Relaxed structures from a DFT study of an adlayer of AlF on Al/Co-terminated CoAl(110)

They can include metastable forms and reference structures, such as a clean host or a free molecule. Learned potentials proposed many of the starting structures, and made any amorphous part.

A slab (Al40Co32F8), relaxed in rev-vdW-DF2 with the first 32 atoms held:
80
Lattice="9.8332 0 0 -3.2777 9.2708 0 0 0 22.5" pbc="T T F"
Al 0 0 6
Co 2.458 0 6
Al 4.917 0 6
Co 7.375 0 6
Co -0.819 2.318 6
Al 1.639 2.318 6
Co 4.097 2.318 6
Al 6.555 2.318 6
Al -1.639 4.635 6
Co 0.819 4.635 6
Al 3.278 4.635 6
Co 5.736 4.635 6
Co -2.458 6.953 6
Al 0 6.953 6
Co 2.458 6.953 6
Al 4.917 6.953 6
Co 0.819 1.159 8.007
Al 3.278 1.159 8.007
Co 5.736 1.159 8.007
Al 8.194 1.159 8.007
Al 0 3.477 8.007
Co 2.458 3.477 8.007
Al 4.917 3.477 8.007
Co 7.375 3.477 8.007
Co -0.819 5.794 8.007
Al 1.639 5.794 8.007
Co 4.097 5.794 8.007
Al 6.555 5.794 8.007
Al -1.639 8.112 8.007
Co 0.819 8.112 8.007
Al 3.278 8.112 8.007
Co 5.736 8.112 8.007
Co -0.806 2.335 10.01
Al 1.641 2.329 10.019
Co 4.111 2.335 10.01
Al 6.558 2.328 10.019
Co 0.806 4.619 10.01
Al 3.275 4.624 10.019
Co 5.722 4.618 10.01
Al 8.192 4.625 10.019
Co -2.444 6.97 10.01
Al 0.003 6.964 10.019
Co 2.472 6.97 10.01
Al 4.919 6.964 10.019
Co -0.833 9.254 10.01
Al 1.636 9.26 10.019
Co 4.084 9.254 10.01
Al 6.553 9.26 10.019
Al 3.278 1.159 11.868
Al 8.195 1.159 11.868
Al 1.639 5.794 11.868
Al 6.556 5.794 11.868
Co 0.819 1.159 12.06
Co 5.736 1.159 12.06
Al 0 3.477 12.085
Al 4.917 3.476 12.085
Co -0.819 5.794 12.059
Co 4.097 5.794 12.06
Al -1.639 8.112 12.085
Al 3.278 8.112 12.085
Co 2.458 3.476 12.2
Co 7.375 3.476 12.2
Co 0.82 8.112 12.199
Co 5.736 8.112 12.199
Al 4.656 0.274 14.016
Al 9.572 0.274 14.016
Al 1.9 2.041 14.015
Al 6.817 2.041 14.015
Al 3.017 4.91 14.015
Al 7.934 4.91 14.015
Al 0.261 6.678 14.016
Al 5.178 6.678 14.016
F 3.278 1.158 14.884
F 8.195 1.159 14.884
F 1.639 5.794 14.884
F 6.556 5.794 14.884
F 0.821 1.155 15.265
F 5.737 1.156 15.265
F -0.819 5.793 15.265
F 4.098 5.793 15.265

A slab (Al40Co32F8), relaxed in rev-vdW-DF2 with the first 32 atoms held:
80
Lattice="9.8332 0 0 -3.2777 9.2708 0 0 0 22.5" pbc="T T F"
Al 0 0 6
Co 2.458 0 6
Al 4.917 0 6
Co 7.375 0 6
Co -0.819 2.318 6
Al 1.639 2.318 6
Co 4.097 2.318 6
Al 6.555 2.318 6
Al -1.639 4.635 6
Co 0.819 4.635 6
Al 3.278 4.635 6
Co 5.736 4.635 6
Co -2.458 6.953 6
Al 0 6.953 6
Co 2.458 6.953 6
Al 4.917 6.953 6
Co 0.819 1.159 8.007
Al 3.278 1.159 8.007
Co 5.736 1.159 8.007
Al 8.194 1.159 8.007
Al 0 3.477 8.007
Co 2.458 3.477 8.007
Al 4.917 3.477 8.007
Co 7.375 3.477 8.007
Co -0.819 5.794 8.007
Al 1.639 5.794 8.007
Co 4.097 5.794 8.007
Al 6.555 5.794 8.007
Al -1.639 8.112 8.007
Co 0.819 8.112 8.007
Al 3.278 8.112 8.007
Co 5.736 8.112 8.007
Al 4.921 0.001 10.023
Al 9.83 0.001 10.038
Co -0.808 2.326 10.028
Al 1.633 2.32 10.023
Co 4.113 2.331 10.012
Al 6.558 2.316 10.041
Co 0.807 4.621 10.007
Al 3.277 4.63 9.995
Co 5.728 4.615 9.998
Al 8.196 4.627 10.018
Co -2.452 6.979 10.005
Al -0.007 6.962 10.011
Co 2.468 6.972 9.996
Al 4.914 6.964 10.015
Co -0.842 9.259 10.004
Co 4.089 9.256 10.031
Al 3.266 1.145 11.871
Al 8.197 1.152 11.924
Al 1.627 5.823 11.878
Al 6.561 5.796 11.858
Co 4.086 5.773 12.03
Al 0.001 3.498 12.078
Co 2.48 3.503 12.085
Al 4.93 3.487 12.068
Co -0.823 5.807 12.072
Al -1.643 8.113 12.093
Co 0.803 8.117 12.084
Al 3.255 8.088 12.092
Co 5.729 1.147 12.164
Co 0.818 1.175 12.163
Co 7.386 3.477 12.165
Co 5.713 8.101 12.18
Al 1.965 2.21 13.978
Al 3.017 4.857 13.999
Al 7.927 4.9 14.032
Al 5.156 6.635 13.972
Al 4.55 0.207 14.056
Al 9.615 0.152 14.106
Al 6.825 2.117 14.08
Al 0.284 6.746 14.097
F 1.627 5.708 14.819
F 8.211 1.14 14.893
F 3.265 1.267 14.916
F 6.535 5.794 14.851
F -0.826 5.783 15.247
F 4.079 5.796 15.226
F 0.83 8.119 15.241
F -2.741 8.868 15.515

A slab (Al41Co32F9), relaxed in rev-vdW-DF2 with the first 32 atoms held:
82
Lattice="9.8332 0 0 -3.2777 9.2708 0 0 0 22.5" pbc="T T F"
Al 0 0 6
Co 2.458 0 6
Al 4.917 0 6
Co 7.375 0 6
Co -0.819 2.318 6
Al 1.639 2.318 6
Co 4.097 2.318 6
Al 6.555 2.318 6
Al -1.639 4.635 6
Co 0.819 4.635 6
Al 3.278 4.635 6
Co 5.736 4.635 6
Co -2.458 6.953 6
Al 0 6.953 6
Co 2.458 6.953 6
Al 4.917 6.953 6
Co 0.819 1.159 8.007
Al 3.278 1.159 8.007
Co 5.736 1.159 8.007
Al 8.194 1.159 8.007
Al 0 3.477 8.007
Co 2.458 3.477 8.007
Al 4.917 3.477 8.007
Co 7.375 3.477 8.007
Co -0.819 5.794 8.007
Al 1.639 5.794 8.007
Co 4.097 5.794 8.007
Al 6.555 5.794 8.007
Al -1.639 8.112 8.007
Co 0.819 8.112 8.007
Al 3.278 8.112 8.007
Co 5.736 8.112 8.007
Al 0.006 0.007 9.999
Co -0.804 2.335 9.999
Al 1.643 2.309 10.031
Al 6.543 2.325 10.015
Al -1.639 4.648 10.015
Co 0.822 4.619 10.01
Al 3.295 4.624 10.034
Co 2.469 6.943 9.97
Al 4.921 6.934 10.015
Co -2.453 6.968 10.022
Al -0.001 6.964 10.01
Co -0.824 9.269 10.049
Al 1.633 9.265 10.014
Co 4.091 9.262 9.959
Co 4.091 2.316 10.053
Co 5.732 4.628 10.055
Al 8.137 1.183 11.87
Al 1.655 5.806 11.886
Al 3.307 8.08 11.914
Al 3.32 1.109 12.05
Al -0.025 3.499 12.043
Al 6.553 5.872 11.999
Co 5.712 8.17 12.016
Co 0.798 1.139 12.118
Co 5.751 1.111 12.067
Al 4.91 3.405 12.1
Co 2.421 3.457 12.128
Co 7.391 3.529 12.068
Co -0.796 5.827 12.068
Al -1.639 8.109 12.09
Co 0.857 8.077 12.096
Co 4.129 5.708 12.227
Al 1.655 2.231 13.941
Al 9.47 0.268 13.963
Al 2.89 4.747 14.024
Al 8.031 4.906 13.99
Al 4.939 7.17 14.029
Al 6.658 2.211 14.06
Al 0.277 6.76 14.098
Al 1.963 9.023 14.101
Al 5.55 4.614 14.6
F 8.216 1.38 14.803
F 3.409 7.993 14.795
F 1.628 5.707 14.892
F 5.64 1.108 15.239
F 0.756 8.151 15.218
F 5.997 8.263 15.225
F -0.888 5.892 15.264
F 3.878 4.349 15.484
F 1.559 2.221 15.622

A slab (Al41Co32F9), relaxed in rev-vdW-DF2 with the first 32 atoms held:
82
Lattice="9.8332 0 0 -3.2777 9.2708 0 0 0 22.5" pbc="T T F"
Al 0 0 6
Co 2.458 0 6
Al 4.917 0 6
Co 7.375 0 6
Co -0.819 2.318 6
Al 1.639 2.318 6
Co 4.097 2.318 6
Al 6.555 2.318 6
Al -1.639 4.635 6
Co 0.819 4.635 6
Al 3.278 4.635 6
Co 5.736 4.635 6
Co -2.458 6.953 6
Al 0 6.953 6
Co 2.458 6.953 6
Al 4.917 6.953 6
Co 0.819 1.159 8.007
Al 3.278 1.159 8.007
Co 5.736 1.159 8.007
Al 8.194 1.159 8.007
Al 0 3.477 8.007
Co 2.458 3.477 8.007
Al 4.917 3.477 8.007
Co 7.375 3.477 8.007
Co -0.819 5.794 8.007
Al 1.639 5.794 8.007
Co 4.097 5.794 8.007
Al 6.555 5.794 8.007
Al -1.639 8.112 8.007
Co 0.819 8.112 8.007
Al 3.278 8.112 8.007
Co 5.736 8.112 8.007
Co 2.459 0.008 10.005
Co 7.389 0.001 10.021
Al 9.82 0.002 10.037
Co -0.816 2.311 9.991
Al 1.651 2.319 10.012
Co 4.096 2.304 10.002
Al 6.564 2.316 10.023
Al -1.643 4.648 10.021
Al 3.276 4.629 10.009
Co 0.827 4.654 9.998
Co 5.742 4.655 10.009
Al -0.008 6.944 10.024
Co 2.441 6.936 10.008
Co 7.353 6.948 10.015
Al 4.919 6.962 10.047
Al 1.63 9.264 10.014
Al 4.958 3.444 11.931
Al 0.019 3.488 11.906
Al -1.671 8.123 11.917
Al 3.237 8.075 11.938
Co 5.734 1.091 12.032
Co 7.404 3.516 12.048
Co 4.082 5.748 12.039
Co 0.84 1.174 12.065
Al 3.279 1.166 12.076
Al 8.215 1.251 12.051
Co 2.474 3.468 12.05
Co -0.83 5.802 12.108
Al 1.645 5.773 12.121
Al 6.542 5.81 12.109
Co 0.768 8.089 12.074
Co 5.694 8.203 12.265
Al 4.508 6.935 13.968
Al 1.751 9.028 14.004
Al 0.513 0.085 14.147
Al 6.162 2.605 14.121
Al 1.549 2.71 14.072
Al 3.916 4.246 14.124
Al -1.336 4.421 14.104
Al -0.358 7.12 14.113
Al 7.483 0.195 14.445
F 0.018 3.376 14.814
F -1.796 8.022 14.892
F 1.578 1.276 15.157
F 7.279 3.743 15.244
F 2.593 3.695 15.253
F 4.395 5.688 15.285
F -0.725 5.756 15.262
F 0.78 8.075 15.254
F 9.056 0.349 15.42

A slab (Al41Co32F9), relaxed in rev-vdW-DF2 with the first 32 atoms held:
82
Lattice="9.8332 0 0 -3.2777 9.2708 0 0 0 22.5" pbc="T T F"
Al 0 0 6
Co 2.458 0 6
Al 4.917 0 6
Co 7.375 0 6
Co -0.819 2.318 6
Al 1.639 2.318 6
Co 4.097 2.318 6
Al 6.555 2.318 6
Al -1.639 4.635 6
Co 0.819 4.635 6
Al 3.278 4.635 6
Co 5.736 4.635 6
Co -2.458 6.953 6
Al 0 6.953 6
Co 2.458 6.953 6
Al 4.917 6.953 6
Co 0.819 1.159 8.007
Al 3.278 1.159 8.007
Co 5.736 1.159 8.007
Al 8.194 1.159 8.007
Al 0 3.477 8.007
Co 2.458 3.477 8.007
Al 4.917 3.477 8.007
Co 7.375 3.477 8.007
Co -0.819 5.794 8.007
Al 1.639 5.794 8.007
Co 4.097 5.794 8.007
Al 6.555 5.794 8.007
Al -1.639 8.112 8.007
Co 0.819 8.112 8.007
Al 3.278 8.112 8.007
Co 5.736 8.112 8.007
Al 9.826 0.017 10.048
Co -0.81 2.326 10.04
Al 1.619 2.328 10.041
Co 4.082 2.313 9.965
Al 6.556 2.31 9.982
Al -1.623 4.639 10.005
Al 3.275 4.64 10.021
Co 5.739 4.632 9.96
Co -2.446 6.981 10.008
Al 0.007 6.96 10.033
Al 4.91 6.95 10.008
Co -0.837 9.261 10.018
Al 1.632 9.257 10.005
Co 4.087 9.256 10.018
Co 0.822 4.643 10.056
Co 2.458 6.956 10.053
Al 3.237 1.194 11.9
Al 4.933 3.458 11.894
Al 6.575 5.766 11.886
Co 5.686 1.161 12.011
Al 8.121 1.17 11.975
Co 7.363 3.47 12.012
Al 0.019 3.523 12.097
Co 2.503 3.473 12.112
Co -0.809 5.827 12.09
Al 1.705 5.772 12.062
Co 4.154 5.771 12.094
Co 0.827 8.135 12.138
Al 3.292 8.108 12.093
Co 5.711 8.066 12.071
Al -1.685 8.155 12.069
Co 0.762 1.235 12.277
Al 0.034 6.928 13.947
Al 9.386 0.026 13.979
Al 4.623 0.232 13.972
Al 6.425 2.273 14
Al 8.065 4.723 13.97
Al 3.713 4.49 14.087
Al 5.336 6.717 14.107
Al 1.977 2.271 14.202
Al -0.845 2.471 14.727
F 5.163 3.421 14.761
F 6.764 5.734 14.837
F 3.211 1.068 14.879
F 5.775 0.872 15.199
F 4.172 5.872 15.238
F 2.654 3.677 15.266
F 5.745 8.085 15.305
F 0.778 2.174 15.607
F 0.07 7.105 15.62

A slab (Al41Co32F9), relaxed in rev-vdW-DF2 with the first 32 atoms held:
82
Lattice="9.8332 0 0 -3.2777 9.2708 0 0 0 22.5" pbc="T T F"
Al 0 0 6
Co 2.458 0 6
Al 4.917 0 6
Co 7.375 0 6
Co -0.819 2.318 6
Al 1.639 2.318 6
Co 4.097 2.318 6
Al 6.555 2.318 6
Al -1.639 4.635 6
Co 0.819 4.635 6
Al 3.278 4.635 6
Co 5.736 4.635 6
Co -2.458 6.953 6
Al 0 6.953 6
Co 2.458 6.953 6
Al 4.917 6.953 6
Co 0.819 1.159 8.007
Al 3.278 1.159 8.007
Co 5.736 1.159 8.007
Al 8.194 1.159 8.007
Al 0 3.477 8.007
Co 2.458 3.477 8.007
Al 4.917 3.477 8.007
Co 7.375 3.477 8.007
Co -0.819 5.794 8.007
Al 1.639 5.794 8.007
Co 4.097 5.794 8.007
Al 6.555 5.794 8.007
Al -1.639 8.112 8.007
Co 0.819 8.112 8.007
Al 3.278 8.112 8.007
Co 5.736 8.112 8.007
Al 0.009 0.001 10.002
Co 2.461 0 10.042
Al 1.649 2.312 10.021
Al 6.541 2.322 10.02
Co 9.008 2.32 9.958
Co 0.832 4.635 9.995
Al 3.301 4.623 10.044
Al 8.184 4.652 10.014
Co 2.469 6.948 9.965
Al 4.931 6.932 10.035
Co -2.445 6.964 10.046
Al -0.003 6.959 10.022
Al 1.632 9.266 10.01
Co 4.096 9.259 9.968
Co 4.086 2.31 10.059
Co 5.733 4.63 10.065
Al 8.165 1.173 11.9
Al -0.046 3.475 11.881
Al 1.691 5.804 11.889
Al 3.32 8.08 11.917
Al 6.59 5.851 12.049
Al 3.272 1.125 12.099
Co 5.74 1.104 12.06
Co 0.779 1.175 12.057
Al 4.909 3.401 12.088
Co 7.374 3.516 12.077
Co -0.789 5.812 12.147
Al -1.629 8.145 12.09
Co 0.863 8.086 12.075
Co 5.745 8.164 12.054
Co 2.416 3.455 12.177
Co 4.159 5.703 12.259
Al 6.661 2.146 14.03
Al 1.262 2.475 13.993
Al 0.31 6.787 14.02
Al 9.587 0.246 14.069
Al -1.451 4.531 14.056
Al 2.946 4.737 14.077
Al 4.887 7.192 14.052
Al 1.919 9.03 14.089
Al 5.754 4.682 14.618
F 8.152 1.272 14.774
F 3.352 8.01 14.806
F -0.073 3.516 14.872
F 1.646 5.74 14.918
F 0.959 1.144 15.22
F 5.57 1.131 15.228
F 0.697 8.139 15.22
F 5.937 8.193 15.26
F 4.005 4.307 15.473

A slab (Al42Co32F10), relaxed in rev-vdW-DF2 with the first 32 atoms held:
84
Lattice="9.8332 0 0 -3.2777 9.2708 0 0 0 22.5" pbc="T T F"
Al 0 0 6
Co 2.458 0 6
Al 4.917 0 6
Co 7.375 0 6
Co -0.819 2.318 6
Al 1.639 2.318 6
Co 4.097 2.318 6
Al 6.555 2.318 6
Al -1.639 4.635 6
Co 0.819 4.635 6
Al 3.278 4.635 6
Co 5.736 4.635 6
Co -2.458 6.953 6
Al 0 6.953 6
Co 2.458 6.953 6
Al 4.917 6.953 6
Co 0.819 1.159 8.007
Al 3.278 1.159 8.007
Co 5.736 1.159 8.007
Al 8.194 1.159 8.007
Al 0 3.477 8.007
Co 2.458 3.477 8.007
Al 4.917 3.477 8.007
Co 7.375 3.477 8.007
Co -0.819 5.794 8.007
Al 1.639 5.794 8.007
Co 4.097 5.794 8.007
Al 6.555 5.794 8.007
Al -1.639 8.112 8.007
Co 0.819 8.112 8.007
Al 3.278 8.112 8.007
Co 5.736 8.112 8.007
Co 7.382 0.012 10.033
Al 9.817 0.001 10.046
Al 1.639 2.307 10
Co 4.097 2.321 9.989
Al 6.564 2.342 10.031
Co 9.009 2.314 9.999
Co 0.824 4.635 9.994
Al 3.278 4.633 9.998
Al 8.18 4.631 10.049
Co 5.737 4.663 10.05
Al -0.002 6.936 10.002
Co 7.354 6.942 10.027
Co 2.456 6.951 10.014
Al 4.918 6.978 10.049
Co -0.828 9.266 9.986
Al 1.635 9.261 9.986
Al 0.014 3.469 11.904
Al -1.633 8.102 11.909
Co 5.716 1.101 11.982
Al 3.258 1.167 11.971
Al 8.196 1.244 12.033
Al 4.943 3.409 11.982
Co 2.463 3.462 12.043
Al 1.637 5.784 12.03
Co 4.06 5.772 12.031
Co 0.793 8.107 12.029
Al 3.281 8.092 12.013
Co 0.841 1.157 12.099
Co -0.779 5.784 12.097
Al 6.594 5.851 12.102
Co 7.38 3.566 12.286
Co 5.717 8.236 12.353
Al 3.508 4.461 13.936
Al 1.544 9.267 13.914
Al 4.945 6.739 14.031
Al -0.059 7.103 14.046
Al 6.344 2.112 14.105
Al 1.552 2.597 14.068
Al -1.001 4.516 14.181
Al -2.513 9.209 14.181
Al 7.863 0.098 14.555
Al 6.11 4.583 14.618
F 0.018 3.185 14.9
F -1.492 7.897 14.921
F 1.807 1.189 15.147
F 4.762 1.338 15.082
F 0.069 5.709 15.166
F 1.12 8.034 15.169
F 2.509 3.748 15.252
F 4.102 7.76 15.337
F 9.403 0.121 15.542
F 7.675 4.68 15.584

A slab (Al42Co32F10), relaxed in rev-vdW-DF2 with the first 32 atoms held:
84
Lattice="9.8332 0 0 -3.2777 9.2708 0 0 0 22.5" pbc="T T F"
Al 0 0 6
Co 2.458 0 6
Al 4.917 0 6
Co 7.375 0 6
Co -0.819 2.318 6
Al 1.639 2.318 6
Co 4.097 2.318 6
Al 6.555 2.318 6
Al -1.639 4.635 6
Co 0.819 4.635 6
Al 3.278 4.635 6
Co 5.736 4.635 6
Co -2.458 6.953 6
Al 0 6.953 6
Co 2.458 6.953 6
Al 4.917 6.953 6
Co 0.819 1.159 8.007
Al 3.278 1.159 8.007
Co 5.736 1.159 8.007
Al 8.194 1.159 8.007
Al 0 3.477 8.007
Co 2.458 3.477 8.007
Al 4.917 3.477 8.007
Co 7.375 3.477 8.007
Co -0.819 5.794 8.007
Al 1.639 5.794 8.007
Co 4.097 5.794 8.007
Al 6.555 5.794 8.007
Al -1.639 8.112 8.007
Co 0.819 8.112 8.007
Al 3.278 8.112 8.007
Co 5.736 8.112 8.007
Al 1.64 2.306 10.015
Co 4.087 2.297 10.037
Al 6.544 2.323 10.023
Co 9.004 2.321 9.974
Al -1.642 4.646 10.017
Co 0.825 4.635 9.963
Al 3.306 4.633 10.024
Co -2.448 6.964 10.04
Al 0.002 6.963 10.016
Co 2.463 6.96 9.973
Al -3.273 9.262 10.024
Al 1.631 9.268 10.024
Co 4.094 9.257 9.98
Co 5.749 4.648 10.058
Al 4.933 6.938 10.053
Co -0.821 9.26 10.053
Al 8.178 1.171 11.886
Al -0.007 3.475 11.909
Al 1.693 5.763 11.861
Al 3.314 8.066 11.918
Al 4.912 3.431 11.973
Al 3.237 1.129 12.07
Co 5.699 1.116 12.138
Co 0.785 1.174 12.092
Co 2.446 3.461 12.071
Co -0.758 5.785 12.061
Al 6.63 5.866 12.055
Al -1.642 8.117 12.106
Co 0.853 8.084 12.145
Co 5.722 8.157 12.137
Co 7.373 3.544 12.165
Co 4.23 5.742 12.375
Al 6.767 2.164 13.942
Al 0.34 6.746 13.968
Al 1.864 9.062 14.035
Al 9.581 0.333 14.103
Al 1.416 2.469 14.051
Al -1.309 4.643 14.106
Al 2.905 4.708 14.053
Al 4.734 7.322 14.221
Al 5.591 4.597 14.421
Al 4.138 2.42 14.715
F 0.002 3.581 14.848
F 8.108 1.353 14.879
F 1.748 5.824 14.922
F 3.24 8.189 14.964
F 0.906 1.177 15.275
F -0.733 6.168 15.252
F 5.879 8.335 15.302
F 4.336 0.656 15.449
F 7.19 4.65 15.371
F 5.077 6.036 15.499

A slab (Al42Co32F10), relaxed in rev-vdW-DF2 with the first 32 atoms held:
84
Lattice="9.8332 0 0 -3.2777 9.2708 0 0 0 22.5" pbc="T T F"
Al 0 0 6
Co 2.458 0 6
Al 4.917 0 6
Co 7.375 0 6
Co -0.819 2.318 6
Al 1.639 2.318 6
Co 4.097 2.318 6
Al 6.555 2.318 6
Al -1.639 4.635 6
Co 0.819 4.635 6
Al 3.278 4.635 6
Co 5.736 4.635 6
Co -2.458 6.953 6
Al 0 6.953 6
Co 2.458 6.953 6
Al 4.917 6.953 6
Co 0.819 1.159 8.007
Al 3.278 1.159 8.007
Co 5.736 1.159 8.007
Al 8.194 1.159 8.007
Al 0 3.477 8.007
Co 2.458 3.477 8.007
Al 4.917 3.477 8.007
Co 7.375 3.477 8.007
Co -0.819 5.794 8.007
Al 1.639 5.794 8.007
Co 4.097 5.794 8.007
Al 6.555 5.794 8.007
Al -1.639 8.112 8.007
Co 0.819 8.112 8.007
Al 3.278 8.112 8.007
Co 5.736 8.112 8.007
Al 4.91 0.001 9.988
Co 7.375 0.03 10.047
Al 1.634 2.299 9.998
Co 4.094 2.327 10.007
Co 9 2.306 10.016
Al 6.56 2.351 10.033
Co 0.812 4.626 9.992
Al 3.272 4.636 9.988
Co 5.737 4.666 10.047
Al -0.005 6.934 9.998
Co 7.361 6.941 10.015
Co 2.455 6.962 10.007
Al 4.921 6.987 10.033
Co -0.827 9.262 9.992
Al 8.178 4.63 10.055
Al 6.539 9.265 10.054
Al 0.003 3.459 11.91
Al -1.636 8.095 11.91
Al 3.252 1.158 11.988
Co 5.686 1.168 11.99
Co 2.448 3.464 12.026
Al 4.933 3.465 11.993
Al 1.613 5.793 11.988
Co 4.047 5.803 11.99
Co 0.809 8.1 12.027
Al 3.294 8.1 11.993
Co 0.855 1.147 12.113
Al 8.226 1.214 12.059
Co -0.784 5.782 12.114
Al 6.587 5.85 12.059
Co 7.352 3.551 12.45
Co 5.714 8.187 12.451
Al 3.337 4.601 13.849
Al 1.699 9.236 13.849
Al 6.588 1.982 14.091
Al 1.609 2.556 14.052
Al 4.949 6.618 14.091
Al -0.031 7.193 14.052
Al -0.845 4.568 14.201
Al -2.486 9.203 14.199
Al 6.292 4.574 14.605
Al 4.654 9.209 14.606
F 0.152 3.243 14.947
F -1.489 7.877 14.946
F 1.882 1.17 15.159
F 2.67 3.687 15.234
F 0.244 5.807 15.159
F 1.031 8.322 15.235
F 5.814 3.013 15.445
F 4.176 7.648 15.446
F 9.461 0.092 15.594
F 7.822 4.728 15.594

A slab (Al42Co32F10), relaxed in rev-vdW-DF2 with the first 32 atoms held:
84
Lattice="9.8332 0 0 -3.2777 9.2708 0 0 0 22.5" pbc="T T F"
Al 0 0 6
Co 2.458 0 6
Al 4.917 0 6
Co 7.375 0 6
Co -0.819 2.318 6
Al 1.639 2.318 6
Co 4.097 2.318 6
Al 6.555 2.318 6
Al -1.639 4.635 6
Co 0.819 4.635 6
Al 3.278 4.635 6
Co 5.736 4.635 6
Co -2.458 6.953 6
Al 0 6.953 6
Co 2.458 6.953 6
Al 4.917 6.953 6
Co 0.819 1.159 8.007
Al 3.278 1.159 8.007
Co 5.736 1.159 8.007
Al 8.194 1.159 8.007
Al 0 3.477 8.007
Co 2.458 3.477 8.007
Al 4.917 3.477 8.007
Co 7.375 3.477 8.007
Co -0.819 5.794 8.007
Al 1.639 5.794 8.007
Co 4.097 5.794 8.007
Al 6.555 5.794 8.007
Al -1.639 8.112 8.007
Co 0.819 8.112 8.007
Al 3.278 8.112 8.007
Co 5.736 8.112 8.007
Co 2.464 0.014 10.01
Al 4.911 0 10.008
Al 9.831 0.003 10.018
Al 1.645 2.326 10.029
Co 4.101 2.319 10.037
Al 6.554 2.317 10.027
Co 9.005 2.309 9.994
Co 0.824 4.64 9.979
Co 5.735 4.634 10.05
Al 8.185 4.636 10.006
Co 7.358 6.943 9.997
Al -0.006 6.96 9.997
Co 2.463 6.954 9.991
Co 4.11 9.264 9.996
Al 3.292 4.637 10.062
Al 4.923 6.937 10.055
Al -0.016 3.489 11.915
Al 1.599 5.825 11.9
Al -1.63 8.081 11.899
Al 3.303 8.09 11.918
Al 8.207 1.149 12.027
Al 3.253 1.177 12.045
Co 5.737 1.11 12.055
Co 0.816 1.164 12.086
Co 2.407 3.512 12.15
Al 4.878 3.464 12.054
Co 7.381 3.489 12.091
Co -0.833 5.787 12.051
Al 6.566 5.827 12.054
Co 0.817 8.123 12.118
Co 5.762 8.141 12.128
Co 4.127 5.799 12.355
Al 6.501 2.317 13.918
Al -0.106 6.973 14.046
Al 1.814 9.154 13.986
Al 1.272 2.477 14.094
Al -1.453 4.535 14.094
Al 2.637 4.964 14.147
Al -2.751 9.181 14.055
Al 4.755 7.683 14.237
Al 5.166 4.822 14.527
Al 3.752 2.609 14.777
F -1.38 8.237 14.821
F -0.185 3.416 14.87
F 1.489 6.133 14.921
F 3.189 8.336 14.942
F 6.865 4.605 15.206
F 4.31 0.807 15.342
F -0.894 5.853 15.253
F 5.821 8.834 15.285
F 7.126 1.821 15.407
F 5.135 6.421 15.482

A slab (Al43Co32F11), relaxed in rev-vdW-DF2 with the first 32 atoms held:
86
Lattice="9.8332 0 0 -3.2777 9.2708 0 0 0 22.5" pbc="T T F"
Al 0 0 6
Co 2.458 0 6
Al 4.917 0 6
Co 7.375 0 6
Co -0.819 2.318 6
Al 1.639 2.318 6
Co 4.097 2.318 6
Al 6.555 2.318 6
Al -1.639 4.635 6
Co 0.819 4.635 6
Al 3.278 4.635 6
Co 5.736 4.635 6
Co -2.458 6.953 6
Al 0 6.953 6
Co 2.458 6.953 6
Al 4.917 6.953 6
Co 0.819 1.159 8.007
Al 3.278 1.159 8.007
Co 5.736 1.159 8.007
Al 8.194 1.159 8.007
Al 0 3.477 8.007
Co 2.458 3.477 8.007
Al 4.917 3.477 8.007
Co 7.375 3.477 8.007
Co -0.819 5.794 8.007
Al 1.639 5.794 8.007
Co 4.097 5.794 8.007
Al 6.555 5.794 8.007
Al -1.639 8.112 8.007
Co 0.819 8.112 8.007
Al 3.278 8.112 8.007
Co 5.736 8.112 8.007
Al 0.001 0.009 10.009
Co 2.464 0.009 10.02
Al 1.64 2.314 10.012
Co 4.109 2.325 10.006
Al 6.55 2.314 10.048
Co 9 2.32 9.98
Al 3.284 4.641 10.025
Co 5.732 4.615 10.039
Al 8.185 4.644 10.034
Co 0.821 4.659 9.974
Al 4.9 6.944 10.029
Co 7.365 6.947 9.987
Al 0.002 6.968 10.045
Co 2.457 6.959 10.005
Co 4.085 9.26 10.024
Al 1.636 9.265 10.06
Al 0 3.495 11.837
Al 8.212 1.173 11.921
Al 1.636 5.81 11.943
Al 6.555 5.806 11.937
Al -1.696 8.068 11.895
Al 3.328 1.238 11.96
Al 4.889 3.426 12.04
Al 3.223 8.098 12.027
Co 2.428 3.511 12.058
Co 5.698 8.133 12.079
Co 0.891 1.141 12.202
Co 5.777 1.135 12.2
Co 4.111 5.741 12.2
Co 7.307 3.468 12.301
Co -0.8 5.849 12.258
Co 0.733 8.183 12.333
Al 1.264 2.587 13.996
Al -1.197 4.401 13.962
Al 4.849 7.051 14.002
Al 9.58 0.059 14.059
Al 3.096 4.537 14.116
Al -1.031 9.239 14.079
Al 4.957 0.094 14.249
Al 6.937 1.944 14.237
Al 0.648 6.766 14.311
Al 6.046 4.646 14.396
Al -2.245 6.894 14.462
F 8.422 1.114 14.999
F -0.098 3.452 15.019
F 1.853 5.56 14.977
F 3.445 0.776 15.138
F 2.388 3.138 15.25
F 4.483 4.404 15.312
F 5.98 0.954 15.44
F 1.52 7.957 15.39
F 6.75 3.299 15.508
F 4.183 7.531 15.48
F -0.65 6.519 15.589
